Relaxed point defects in OC35Al2Si34 (Amm2)

Each is one defect in a periodic cell, named by the atoms that it adds and removes. Nearby atoms may have rearranged, and its site needn't be the most stable one. Unless it was free, the lattice is the bulk crystal's, which may come from another functional.

One interstitial O atom (Al6C105O4Si102, charge -1, atomic moments summing to 0.6 μB), relaxed in r2SCAN:
217
Lattice="0 0 8.7354 0 -9.2471 4.3677 27.776 0 0" pbc="T T T"
Si 3.211 -1.514 1.003
Si 6.234 -1.546 1.052
Si 9.295 -1.542 1.065
Si 12.362 -1.541 1.079
Si 15.431 -1.541 1.088
Si 18.501 -1.54 1.095
Si 21.569 -1.543 1.108
Si 24.627 -1.539 1.122
Al 0.012 -1.698 1.237
C 4.721 -1.541 2.14
C 1.792 -1.434 2.093
C 26.064 -4.655 2.221
C 16.962 -4.623 2.184
C 20.024 -4.622 2.193
C 23.077 -4.621 2.204
C 7.767 -1.542 2.152
C 10.828 -1.542 2.166
C 13.895 -1.541 2.177
C 16.962 -1.541 2.184
C 20.025 -1.54 2.192
C 23.079 -1.539 2.203
C 26.072 -1.492 2.216
O 0.122 -3.091 2.612
Si 1.777 -3.084 2.951
Si 1.595 -6.17 3.238
Si 4.673 -6.163 3.243
Si 7.752 -6.167 3.245
Si 4.674 -3.085 3.225
Si 7.749 -3.084 3.242
Si 1.597 -0.005 3.239
Si 4.67 -0.008 3.244
Si 7.752 -0.002 3.244
Si 10.825 -6.166 3.257
Si 13.896 -6.165 3.268
Si 16.969 -6.165 3.275
Si 20.044 -6.163 3.284
Si 23.124 -6.161 3.296
Si 26.216 -6.167 3.274
Si 10.823 -3.083 3.256
Si 13.895 -3.083 3.268
Si 16.967 -3.082 3.275
Si 20.041 -3.081 3.284
Si 23.122 -3.08 3.301
Si 26.243 -3.077 3.291
Si 10.825 -0.001 3.257
Si 13.896 0 3.267
Si 16.968 0 3.275
Si 20.043 0 3.283
Si 23.125 -0.004 3.298
Si 26.204 -0.006 3.275
C 0.024 -6.117 4.212
C 0.02 -0.04 4.211
C 3.143 -6.166 4.346
C 6.221 -6.168 4.334
C 9.29 -6.166 4.343
C 3.072 -3.085 4.33
C 6.207 -3.084 4.334
C 9.285 -3.083 4.344
C 3.141 -0.002 4.35
C 9.29 0 4.343
C 18.502 -9.245 4.372
C 21.576 -9.245 4.385
C 24.672 -9.223 4.41
C 12.36 -6.165 4.356
C 15.43 -6.164 4.365
C 18.5 -6.164 4.372
C 21.571 -6.163 4.383
C 24.657 -6.158 4.392
C 12.358 -3.083 4.356
C 15.429 -3.082 4.365
C 18.498 -3.082 4.372
C 21.566 -3.081 4.384
C 24.65 -3.078 4.402
C 12.36 0 4.356
C 15.43 0 4.364
O 27.328 -3.08 4.742
Al 0.006 -7.651 5.418
Si 3.132 -7.698 5.434
Si 6.215 -7.713 5.42
Si 9.289 -7.708 5.433
Si 12.361 -7.707 5.447
Si 3.104 -4.636 5.431
Si 6.209 -4.629 5.423
Si 9.288 -4.625 5.434
Si 12.36 -4.624 5.447
Si 3.104 -1.536 5.432
Si 6.209 -1.539 5.422
Si 9.288 -1.541 5.433
Si 12.36 -1.541 5.447
Si 15.432 -7.706 5.455
Si 18.506 -7.705 5.463
Si 21.58 -7.704 5.475
Si 24.655 -7.689 5.494
Al 27.719 -4.655 5.502
Si 15.431 -4.624 5.456
Si 18.503 -4.623 5.463
Si 21.576 -4.622 5.474
Si 24.653 -4.624 5.493
Si 15.431 -1.541 5.455
Si 18.503 -1.54 5.462
Si 21.574 -1.539 5.474
Si 24.647 -1.538 5.495
Al 27.718 -1.512 5.505
C 1.627 -7.706 6.538
C 4.693 -7.722 6.507
C 7.756 -7.709 6.519
C 10.825 -7.707 6.533
C 13.895 -7.706 6.545
C 4.679 -4.626 6.503
C 7.754 -4.624 6.518
C 10.824 -4.624 6.533
C 13.894 -4.623 6.545
C 4.678 -1.543 6.503
C 7.754 -1.542 6.517
C 10.824 -1.542 6.533
C 13.894 -1.541 6.544
C 16.965 -7.705 6.552
C 20.034 -7.705 6.56
C 23.103 -7.703 6.572
C 26.17 -7.7 6.575
C 26.118 -4.65 6.642
C 1.617 -4.621 6.56
C 16.963 -4.623 6.552
C 20.03 -4.623 6.56
C 23.093 -4.624 6.574
C 1.613 -1.544 6.562
C 16.963 -1.54 6.551
C 20.028 -1.539 6.56
C 23.09 -1.536 6.575
C 26.116 -1.504 6.646
Si 1.628 -6.166 7.548
Si 4.673 -6.181 7.581
Si 7.749 -6.166 7.607
Si 10.824 -6.166 7.624
Si 13.897 -6.165 7.635
Si 16.97 -6.164 7.642
Si 26.139 -6.176 7.607
Si 1.574 -3.092 7.628
Si 4.679 -3.085 7.592
Si 7.755 -3.083 7.608
Si 10.826 -3.083 7.624
Si 13.896 -3.082 7.635
Si 16.967 -3.082 7.642
Si 20.039 -3.081 7.65
Si 7.748 -0.001 7.606
Si 10.824 -0.001 7.623
Si 13.896 0 7.635
Si 16.969 0.001 7.642
Si 20.046 -6.163 7.65
Si 23.124 -6.166 7.66
Si 23.114 -3.082 7.662
Si 26.194 -3.089 7.668
O 0.014 -6.205 8.567
C 0.007 -3.075 8.58
C 6.22 -9.246 8.701
C 18.5 -9.246 8.739
C 3.132 -6.2 8.675
C 6.213 -6.165 8.693
C 9.287 -6.165 8.709
C 12.36 -6.165 8.724
C 15.431 -6.165 8.732
C 18.502 -6.164 8.74
C 3.168 -3.084 8.69
C 6.227 -3.084 8.694
C 9.292 -3.083 8.709
C 12.361 -3.083 8.724
C 15.429 -3.082 8.732
C 18.496 -3.081 8.739
C 21.562 -3.081 8.749
C 6.212 -0.004 8.693
C 9.286 -0.001 8.709
C 12.359 0 8.723
C 15.431 0.001 8.732
C 21.571 -9.244 8.75
C 24.654 -9.242 8.766
C 21.577 -6.164 8.753
C 24.672 -6.183 8.776
C 24.632 -3.076 8.765
Si 3.219 -4.661 9.736
Al 0.006 -7.763 9.786
Si 3.132 -7.72 9.802
Si 6.215 -7.703 9.788
Si 9.289 -7.706 9.801
Si 12.361 -7.707 9.815
Si 15.432 -7.706 9.823
Si 18.506 -7.706 9.831
Si 21.58 -7.706 9.843
Si 6.237 -4.623 9.788
Si 9.296 -4.624 9.801
Si 12.363 -4.624 9.814
Si 15.431 -4.623 9.823
Si 18.501 -4.622 9.83
Si 21.568 -4.619 9.842
Si 24.653 -7.722 9.862
Si 24.624 -4.625 9.852
Al 0.022 -4.464 9.978
C 1.803 -4.731 10.825
C 1.626 -7.705 10.906
C 4.691 -7.694 10.876
C 7.756 -7.705 10.886
C 10.825 -7.706 10.901
C 13.895 -7.706 10.912
C 16.965 -7.705 10.919
C 20.034 -7.704 10.928
C 23.102 -7.703 10.942
C 26.169 -7.701 10.943
C 4.727 -4.628 10.876
C 7.769 -4.625 10.888
C 10.829 -4.624 10.901
C 13.896 -4.624 10.913
Si 1.626 -9.244 11.916
Si 4.672 -9.236 11.95
Si 20.046 -9.246 12.018
Si 23.122 -9.243 12.028
Si 26.138 -9.226 11.977
O 0.011 -9.201 12.932
C 3.129 -9.218 13.046

One interstitial C atom (Al6C106O3Si102, charge +2), loosely relaxed in r2SCAN:
217
Lattice="0 0 8.7354 0 -9.2471 4.3677 27.776 0 0" pbc="T T T"
C 3.109 -0.005 0.011
C 6.22 -0.005 0.004
C 9.292 -0.004 0.004
C 12.36 -0.004 0.004
C 15.425 -0.003 0.002
C 18.492 -0.003 0.001
C 24.676 -0.003 0.004
Al 0.005 -1.562 1.085
Si 3.184 -1.569 1.078
Si 6.252 -1.553 1.085
Si 21.532 -1.55 1.081
Si 24.599 -1.566 1.071
Si 9.308 -1.547 1.09
Si 12.364 -1.545 1.092
Si 15.42 -1.545 1.09
Si 18.476 -1.546 1.087
C 1.624 -4.632 2.201
C 7.759 -4.628 2.186
C 10.826 -4.627 2.188
C 13.893 -4.627 2.187
C 16.958 -4.626 2.185
C 26.16 -4.629 2.198
C 1.653 -1.537 2.201
C 4.707 -1.546 2.177
C 7.767 -1.545 2.185
C 10.829 -1.545 2.187
C 13.892 -1.545 2.187
C 16.955 -1.544 2.185
C 20.017 -1.543 2.181
C 23.077 -1.544 2.172
C 26.129 -1.533 2.195
Si 1.689 -3.092 3.2
Si 26.083 -3.088 3.187
Si 1.967 -0.008 3.178
Si 25.806 0 3.164
Si 1.595 -6.161 3.284
Si 4.702 -6.166 3.28
Si 7.774 -6.166 3.276
Si 10.835 -6.168 3.276
Si 13.892 -6.168 3.275
Si 16.95 -6.167 3.274
Si 20.009 -6.164 3.272
Si 23.081 -6.162 3.275
Si 26.19 -6.159 3.283
Si 4.703 -3.089 3.268
Si 7.77 -3.087 3.273
Si 10.832 -3.086 3.276
Si 13.892 -3.086 3.275
Si 16.952 -3.085 3.273
Si 20.014 -3.085 3.269
Si 23.08 -3.087 3.263
Si 4.807 -0.005 3.269
Si 7.806 -0.004 3.274
Si 10.844 -0.004 3.276
Si 13.892 -0.003 3.275
Si 16.94 -0.003 3.273
Si 19.978 -0.002 3.271
Si 22.975 -0.003 3.265
C 0.004 -6.206 4.221
O 0.018 -3.068 4.252
C 3.141 -6.166 4.37
C 6.226 -6.164 4.368
C 9.294 -6.167 4.371
C 12.36 -6.167 4.371
C 15.425 -6.167 4.37
C 18.49 -6.165 4.368
C 21.558 -6.162 4.364
C 24.641 -6.161 4.365
C 3.113 -3.086 4.386
C 6.214 -3.085 4.373
C 9.289 -3.086 4.372
C 12.359 -3.086 4.372
C 15.426 -3.085 4.37
C 18.495 -3.084 4.369
C 21.57 -3.083 4.369
C 24.67 -3.084 4.382
C 0.626 -0.029 4.391
C 3.327 -0.006 4.38
C 6.286 -0.004 4.375
C 9.313 -0.004 4.372
C 12.365 -0.003 4.371
C 15.42 -0.003 4.37
C 18.47 -0.002 4.369
C 21.497 -0.002 4.371
C 24.458 -0.002 4.376
Si 3.184 -7.691 5.447
Si 21.532 -7.702 5.448
Si 24.598 -7.687 5.438
Al 0.007 -4.728 5.448
Al 0.005 -7.696 5.453
Si 6.252 -7.704 5.453
Si 9.308 -7.708 5.458
Si 12.364 -7.709 5.459
Si 15.42 -7.708 5.457
Si 18.476 -7.707 5.455
Si 3.155 -4.639 5.471
Si 6.238 -4.629 5.461
Si 9.303 -4.628 5.46
Si 12.362 -4.627 5.46
Si 15.421 -4.627 5.458
Si 18.482 -4.626 5.457
Si 21.546 -4.627 5.457
Si 24.629 -4.637 5.467
Si 3.207 -1.541 5.467
Si 6.258 -1.545 5.464
Si 9.31 -1.545 5.46
Si 12.364 -1.544 5.46
Si 15.419 -1.544 5.458
Si 18.474 -1.543 5.457
Si 21.527 -1.543 5.459
Si 24.58 -1.538 5.46
Al 0.013 -1.704 5.562
C 4.709 -7.711 6.545
C 20.017 -7.709 6.549
C 23.076 -7.709 6.54
C 23.097 -4.626 6.547
C 26.128 -1.543 6.549
C 1.653 -7.722 6.573
C 7.768 -7.71 6.552
C 10.829 -7.709 6.555
C 13.893 -7.709 6.554
C 16.955 -7.709 6.552
C 26.127 -7.714 6.562
C 1.622 -4.623 6.568
C 4.687 -4.628 6.551
C 7.758 -4.627 6.554
C 10.825 -4.627 6.556
C 13.892 -4.627 6.555
C 16.959 -4.626 6.553
C 20.027 -4.626 6.55
C 26.163 -4.619 6.563
C 4.709 -1.552 6.562
C 1.664 -1.55 6.563
C 7.77 -1.548 6.558
C 10.83 -1.546 6.556
C 13.892 -1.545 6.555
C 16.955 -1.545 6.554
C 20.016 -1.546 6.554
C 23.077 -1.549 6.556
Si 1.693 -6.165 7.564
Si 4.704 -6.168 7.636
Si 7.77 -6.169 7.641
Si 10.832 -6.169 7.643
Si 13.892 -6.168 7.643
Si 16.952 -6.168 7.64
Si 20.014 -6.168 7.637
Si 23.08 -6.167 7.631
Si 26.089 -6.161 7.558
Si 4.703 -3.093 7.648
Si 7.775 -3.089 7.644
Si 10.835 -3.087 7.644
Si 13.892 -3.086 7.643
Si 16.95 -3.086 7.641
Si 20.009 -3.088 7.64
Si 23.081 -3.091 7.642
Si 26.192 -3.091 7.648
Si 1.678 -0.005 7.562
Si 4.708 -0.005 7.638
Si 7.774 -0.004 7.641
Si 10.834 -0.004 7.643
Si 13.892 -0.003 7.642
Si 16.95 -0.003 7.64
Si 20.01 -0.002 7.637
Si 23.076 -0.003 7.632
Si 26.11 -0.001 7.556
Si 1.596 -3.096 7.654
O 0.006 -6.187 8.618
C 0.004 -3.053 8.589
O 0.005 -0.005 8.601
C 27.165 -9.23 8.706
C 6.214 -6.171 8.741
C 9.289 -6.168 8.739
C 12.359 -6.168 8.739
C 15.426 -6.167 8.737
C 18.495 -6.167 8.736
C 21.57 -6.169 8.736
C 24.671 -6.168 8.749
C 3.143 -3.095 8.738
C 6.226 -3.092 8.736
C 9.295 -3.088 8.739
C 12.36 -3.086 8.74
C 15.425 -3.086 8.738
C 18.49 -3.087 8.736
C 21.558 -3.09 8.732
C 24.642 -3.091 8.731
C 21.564 -0.003 8.735
C 3.113 -6.17 8.754
Si 3.206 -7.718 9.832
Si 6.257 -7.711 9.831
Si 9.31 -7.71 9.827
Si 12.364 -7.71 9.827
Si 15.419 -7.709 9.826
Si 18.474 -7.709 9.825
Si 21.527 -7.709 9.827
Si 24.58 -7.715 9.829
Si 3.156 -4.62 9.841
Si 6.239 -4.628 9.829
Si 9.303 -4.627 9.828
Si 12.363 -4.627 9.828
Si 15.421 -4.627 9.826
Si 18.482 -4.626 9.825
Si 21.545 -4.625 9.824
Si 24.628 -4.616 9.835
Al 0.005 -4.53 9.817
Al 0.006 -7.552 9.93
C 1.659 -7.707 10.926
C 4.707 -7.706 10.929
C 7.769 -7.708 10.925
C 10.829 -7.709 10.924
C 13.892 -7.708 10.923
C 16.955 -7.707 10.921
C 20.016 -7.705 10.922
C 23.077 -7.703 10.924
C 26.127 -7.703 10.922
C 4.687 -4.63 10.919
C 20.026 -4.626 10.918
C 23.097 -4.626 10.914

One interstitial C atom (Al6C106O3Si102, charge -2), loosely relaxed in r2SCAN:
217
Lattice="0 0 8.7354 0 -9.2471 4.3677 27.776 0 0" pbc="T T T"
C 6.203 0.001 -0.001
C 21.573 0.001 -0.001
Al 0.001 -1.622 1.056
Si 3.101 -1.547 1.09
Si 6.193 -1.542 1.089
Si 9.271 -1.541 1.089
Si 12.349 -1.541 1.088
Si 15.427 -1.541 1.088
Si 18.505 -1.541 1.089
Si 21.583 -1.542 1.089
Si 24.675 -1.547 1.09
C 1.627 -4.646 2.21
C 4.688 -4.622 2.186
C 23.089 -4.622 2.185
C 26.149 -4.646 2.209
C 1.645 -1.571 2.224
C 26.131 -1.571 2.223
C 4.679 -1.541 2.177
C 7.748 -1.54 2.18
C 10.818 -1.54 2.18
C 13.888 -1.54 2.18
C 16.958 -1.54 2.18
C 20.028 -1.54 2.18
C 23.097 -1.54 2.177
Si 1.661 -3.097 3.188
Si 26.116 -3.097 3.187
Si 1.566 -6.195 3.264
Si 4.649 -6.169 3.275
Si 7.732 -6.164 3.273
Si 10.81 -6.163 3.272
Si 13.888 -6.163 3.272
Si 16.966 -6.163 3.273
Si 20.045 -6.164 3.273
Si 23.127 -6.169 3.274
Si 26.211 -6.195 3.264
Si 4.661 -3.085 3.263
Si 7.73 -3.081 3.271
Si 10.809 -3.081 3.271
Si 13.888 -3.081 3.271
Si 16.967 -3.082 3.272
Si 20.046 -3.081 3.271
Si 23.116 -3.085 3.263
Si 4.652 -0.001 3.27
Si 7.733 0 3.273
Si 10.811 0.001 3.273
Si 13.888 0.001 3.272
Si 16.965 0.001 3.273
Si 20.044 0 3.273
Si 23.124 -0.001 3.27
C 0 -6.152 4.233
O 0 -3.095 4.217
C 0 -0.002 4.214
C 3.095 -9.245 4.37
C 9.28 -9.245 4.366
C 18.497 -9.246 4.366
C 24.68 -9.245 4.37
C 3.13 -6.173 4.37
C 6.21 -6.164 4.366
C 9.282 -6.164 4.365
C 12.353 -6.164 4.364
C 15.423 -6.164 4.364
C 18.494 -6.163 4.365
C 21.566 -6.164 4.366
C 24.646 -6.172 4.369
C 3.123 -3.11 4.366
C 6.206 -3.079 4.369
C 9.28 -3.081 4.364
C 12.352 -3.081 4.363
C 15.424 -3.081 4.364
C 18.497 -3.081 4.364
C 21.571 -3.079 4.369
C 24.653 -3.109 4.366
C 3.14 -0.002 4.363
C 6.212 0.001 4.365
C 21.564 0.001 4.365
C 24.636 -0.002 4.363
O 0.006 -9.07 5.312
Al 0 -4.635 5.425
Si 3.134 -1.553 5.431
Si 24.642 -1.552 5.431
Al 0 -1.497 5.424
Si 3.103 -7.694 5.469
Si 6.194 -7.705 5.459
Si 9.272 -7.704 5.458
Si 12.349 -7.705 5.457
Si 15.427 -7.705 5.457
Si 18.504 -7.704 5.457
Si 21.581 -7.705 5.459
Si 24.673 -7.694 5.469
Si 3.123 -4.645 5.458
Si 6.195 -4.624 5.457
Si 9.272 -4.622 5.456
Si 12.349 -4.622 5.455
Si 15.427 -4.622 5.456
Si 18.504 -4.622 5.456
Si 21.581 -4.624 5.457
Si 24.654 -4.644 5.458
Si 6.198 -1.537 5.461
Si 9.273 -1.54 5.457
Si 12.349 -1.541 5.456
Si 15.427 -1.54 5.456
Si 18.503 -1.54 5.457
Si 21.579 -1.537 5.46
Al 0 -7.422 5.672
C 4.681 -7.706 6.549
C 7.749 -7.706 6.55
C 10.818 -7.705 6.549
C 13.888 -7.705 6.549
C 16.958 -7.705 6.549
C 20.027 -7.706 6.55
C 23.095 -7.706 6.549
C 4.68 -4.623 6.549
C 7.748 -4.623 6.548
C 10.818 -4.622 6.548
C 13.888 -4.622 6.547
C 16.958 -4.622 6.548
C 20.028 -4.623 6.548
C 23.097 -4.623 6.548
C 1.658 -1.598 6.482
C 26.118 -1.597 6.483
C 4.681 -1.543 6.547
C 7.751 -1.54 6.55
C 10.818 -1.539 6.548
C 13.888 -1.539 6.548
C 16.958 -1.54 6.549
C 20.026 -1.54 6.55
C 23.095 -1.543 6.546
C 1.626 -4.613 6.557
C 26.151 -4.613 6.557
C 1.693 -7.631 6.667
C 26.083 -7.632 6.665
Si 1.604 -0.044 7.509
Si 26.172 -0.043 7.51
Si 1.565 -9.244 7.624
Si 26.212 -9.244 7.624
Si 4.656 -6.161 7.638
Si 7.73 -6.164 7.639
Si 10.809 -6.163 7.64
Si 13.888 -6.163 7.64
Si 16.967 -6.163 7.64
Si 20.046 -6.164 7.639
Si 23.12 -6.161 7.637
Si 1.681 -6.117 7.61
Si 26.095 -6.117 7.609
Si 1.549 -3.078 7.622
Si 4.644 -3.08 7.642
Si 7.731 -3.082 7.64
Si 10.81 -3.082 7.639
Si 13.888 -3.081 7.639
Si 16.966 -3.082 7.64
Si 20.046 -3.082 7.64
Si 23.132 -3.079 7.641
Si 26.228 -3.077 7.622
Si 4.639 0 7.646
Si 7.728 0 7.641
Si 10.809 0.001 7.641
Si 13.888 0.001 7.64
Si 16.967 0.001 7.641
Si 20.048 0.001 7.641
Si 23.137 0.001 7.645
C 0 -0.264 8.314
O 0.001 -6.176 8.62
C 0 -3.186 8.592
C 9.283 -9.246 8.733
C 12.354 -9.246 8.733
C 15.423 -9.245 8.733
C 18.493 -9.246 8.733
C 6.207 -6.166 8.736
C 9.28 -6.164 8.733
C 12.353 -6.164 8.732
C 15.424 -6.164 8.732
C 18.497 -6.164 8.733
C 21.57 -6.166 8.736
C 3.123 -3.079 8.736
C 6.208 -3.082 8.731
C 9.282 -3.081 8.731
C 12.353 -3.081 8.731
C 15.423 -3.081 8.731
C 18.495 -3.081 8.732
C 21.568 -3.083 8.731
C 24.653 -3.079 8.735
C 3.134 -6.129 8.772
C 24.642 -6.129 8.771
Al 0 -7.773 9.821
Si 3.132 -7.707 9.819
Si 6.198 -7.709 9.828
Si 9.273 -7.705 9.826
Si 12.349 -7.705 9.825
Si 15.427 -7.705 9.825
Si 18.503 -7.705 9.826
Si 21.578 -7.709 9.828
Si 24.644 -7.706 9.819
Al 0 -4.61 9.825
Si 3.126 -4.597 9.845
Si 6.197 -4.622 9.824
Si 9.272 -4.622 9.824
Si 12.349 -4.622 9.823
Si 15.427 -4.622 9.823
Si 18.504 -4.622 9.824
Si 21.579 -4.622 9.824
Si 24.651 -4.597 9.844
C 1.658 -7.686 10.892
C 4.686 -7.707 10.917
C 7.751 -7.705 10.918
C 10.819 -7.705 10.917
C 13.888 -7.705 10.916
C 16.958 -7.705 10.917
C 20.026 -7.705 10.918
C 23.091 -7.706 10.916
C 26.118 -7.685 10.892
C 7.748 -4.623 10.916
C 10.818 -4.622 10.915
C 13.888 -4.622 10.915
C 16.958 -4.622 10.915
C 20.028 -4.623 10.916
C 12.352 -9.246 13.1
C 15.424 -9.245 13.1

One interstitial C atom (Al6C106O3Si102, charge +1, atomic moments summing to 0.5 μB), loosely relaxed in r2SCAN:
217
Lattice="0 0 8.7354 0 -9.2471 4.3677 27.776 0 0" pbc="T T T"
C 12.359 -0.002 0.004
Al 0.005 -1.566 1.08
Si 3.176 -1.564 1.073
Si 18.483 -1.555 1.086
Si 21.541 -1.562 1.079
Si 24.604 -1.583 1.06
Si 6.242 -1.544 1.089
Si 9.301 -1.542 1.093
Si 12.361 -1.545 1.092
Si 15.422 -1.549 1.09
C 1.626 -4.625 2.207
C 4.685 -4.622 2.187
C 7.757 -4.621 2.188
C 10.825 -4.624 2.187
C 13.892 -4.628 2.185
C 26.162 -4.639 2.199
C 16.956 -1.55 2.183
C 20.018 -1.554 2.179
C 23.077 -1.558 2.168
C 26.118 -1.556 2.168
C 1.657 -1.539 2.178
C 4.705 -1.539 2.178
C 7.766 -1.538 2.188
C 10.828 -1.541 2.188
C 13.892 -1.546 2.186
Si 1.681 -3.078 3.19
Si 26.097 -3.091 3.18
Si 1.911 -0.027 3.202
Si 25.836 -0.029 3.155
Si 4.69 -6.158 3.286
Si 7.765 -6.16 3.279
Si 10.829 -6.164 3.278
Si 13.892 -6.169 3.275
Si 16.954 -6.173 3.273
Si 20.018 -6.176 3.271
Si 23.094 -6.173 3.272
Si 26.196 -6.16 3.299
Si 1.593 -6.148 3.302
Si 4.69 -3.08 3.271
Si 7.76 -3.08 3.276
Si 10.827 -3.083 3.277
Si 13.892 -3.087 3.275
Si 16.957 -3.092 3.272
Si 20.024 -3.096 3.268
Si 23.093 -3.098 3.262
Si 10.838 -0.001 3.278
Si 13.892 -0.005 3.276
Si 16.945 -0.009 3.273
Si 19.987 -0.014 3.27
Si 22.99 -0.017 3.264
C 0.006 -6.181 4.24
O 0.011 -3.044 4.237
C 3.113 -9.245 4.38
C 6.217 -9.243 4.374
C 9.291 -9.245 4.373
C 3.147 -6.151 4.385
C 6.225 -6.158 4.371
C 9.293 -6.162 4.372
C 12.36 -6.166 4.371
C 15.425 -6.171 4.368
C 18.491 -6.175 4.365
C 21.559 -6.175 4.361
C 24.634 -6.162 4.371
C 3.107 -3.076 4.387
C 6.211 -3.078 4.375
C 9.288 -3.081 4.373
C 12.358 -3.085 4.371
C 15.427 -3.089 4.368
C 18.497 -3.094 4.366
C 21.573 -3.097 4.366
C 24.676 -3.093 4.378
C 3.314 -0.001 4.38
C 12.364 -0.002 4.372
C 15.42 -0.007 4.369
C 18.472 -0.011 4.367
C 21.501 -0.015 4.368
C 24.465 -0.018 4.37
Si 21.541 -7.715 5.448
Si 24.605 -7.698 5.432
Al 0.007 -7.689 5.452
Si 3.171 -7.686 5.455
Si 6.241 -7.697 5.458
Si 9.3 -7.703 5.461
Si 12.361 -7.707 5.46
Si 15.422 -7.712 5.458
Si 18.483 -7.716 5.454
Al 0.007 -4.701 5.456
Si 3.148 -4.628 5.477
Si 6.229 -4.622 5.464
Si 9.295 -4.623 5.462
Si 12.36 -4.626 5.46
Si 15.424 -4.631 5.457
Si 18.489 -4.636 5.456
Si 21.556 -4.641 5.455
Si 24.635 -4.644 5.469
Al 0.029 -1.617 5.504
Si 18.482 -1.553 5.456
Si 21.54 -1.555 5.457
Si 3.191 -1.528 5.469
Si 6.246 -1.537 5.466
Si 9.302 -1.54 5.462
Si 12.362 -1.544 5.46
Si 15.422 -1.548 5.458
Si 24.6 -1.543 5.455
C 4.706 -7.704 6.55
C 20.018 -7.719 6.547
C 23.077 -7.723 6.538
C 26.121 -7.725 6.541
C 20.028 -4.637 6.548
C 23.097 -4.639 6.548
C 26.147 -1.539 6.537
C 1.652 -7.726 6.574
C 7.766 -7.703 6.556
C 10.828 -7.706 6.556
C 13.892 -7.711 6.554
C 16.956 -7.715 6.551
C 1.625 -4.617 6.574
C 4.688 -4.62 6.556
C 7.757 -4.621 6.556
C 10.825 -4.624 6.555
C 13.892 -4.628 6.553
C 16.96 -4.633 6.55
C 26.162 -4.626 6.566
C 16.956 -1.551 6.552
C 20.019 -1.557 6.551
C 23.083 -1.562 6.551
C 1.66 -1.539 6.572
C 4.707 -1.543 6.564
C 7.767 -1.541 6.56
C 10.829 -1.542 6.557
C 13.892 -1.546 6.554
Si 4.787 -9.245 7.642
Si 7.795 -9.245 7.646
Si 1.671 -6.169 7.57
Si 4.688 -6.163 7.642
Si 7.76 -6.162 7.645
Si 10.827 -6.165 7.645
Si 13.892 -6.169 7.642
Si 16.957 -6.174 7.64
Si 20.025 -6.179 7.636
Si 23.096 -6.182 7.632
Si 26.108 -6.18 7.556
Si 4.695 -3.086 7.649
Si 7.766 -3.082 7.646
Si 10.83 -3.083 7.645
Si 13.892 -3.088 7.643
Si 16.954 -3.093 7.64
Si 20.018 -3.098 7.638
Si 23.091 -3.103 7.638
Si 26.203 -3.089 7.636
Si 10.829 0 7.645
Si 13.892 -0.005 7.643
Si 16.955 -0.009 7.64
Si 20.02 -0.014 7.637
Si 23.088 -0.016 7.629
Si 1.59 -3.085 7.652
O 0.018 -6.17 8.615
C 0.004 -3.059 8.591
O 0.006 -0.003 8.605
C 6.28 -9.244 8.744
C 9.311 -9.245 8.741
C 27.138 -9.065 8.68
C 6.21 -6.163 8.743
C 9.288 -6.163 8.741
C 12.358 -6.167 8.739
C 15.427 -6.172 8.736
C 18.497 -6.176 8.734
C 21.574 -6.181 8.734
C 24.683 -6.185 8.748
C 3.147 -3.092 8.735
C 6.226 -3.084 8.739
C 9.294 -3.082 8.74
C 12.36 -3.085 8.738
C 15.425 -3.09 8.736
C 18.491 -3.095 8.733
C 21.559 -3.101 8.729
C 24.642 -3.106 8.718
C 15.425 -0.007 8.737
C 18.493 -0.012 8.734
C 21.567 -0.014 8.732
C 24.671 -0.018 8.734
C 0.63 -9.207 8.796
C 3.104 -6.167 8.756
Si 3.175 -7.715 9.841
Si 6.243 -7.704 9.835
Si 9.301 -7.705 9.831
Si 12.361 -7.708 9.829
Si 15.422 -7.713 9.826
Si 18.483 -7.718 9.824
Si 21.542 -7.722 9.826
Si 24.615 -7.732 9.834
Si 3.147 -4.614 9.841
Si 6.228 -4.62 9.832
Si 9.295 -4.622 9.83
Si 12.36 -4.626 9.828
Si 15.424 -4.63 9.825
Si 18.489 -4.635 9.823
Si 21.556 -4.637 9.822
Si 24.642 -4.629 9.828
Al 0.008 -4.542 9.815
Al 0.005 -7.6 9.91
C 4.7 -7.697 10.929
C 7.765 -7.701 10.928
C 10.828 -7.705 10.925
C 13.892 -7.71 10.922
C 16.956 -7.714 10.92
C 20.02 -7.717 10.919
C 23.085 -7.715 10.92
C 16.96 -4.633 10.918
C 20.028 -4.637 10.915
C 23.101 -4.637 10.909
C 1.655 -7.673 10.966
C 26.133 -7.689 10.966
Si 1.671 -9.233 11.932
Si 26.12 -9.245 11.925
Si 4.696 -9.243 12.008
Si 7.765 -9.245 12.013
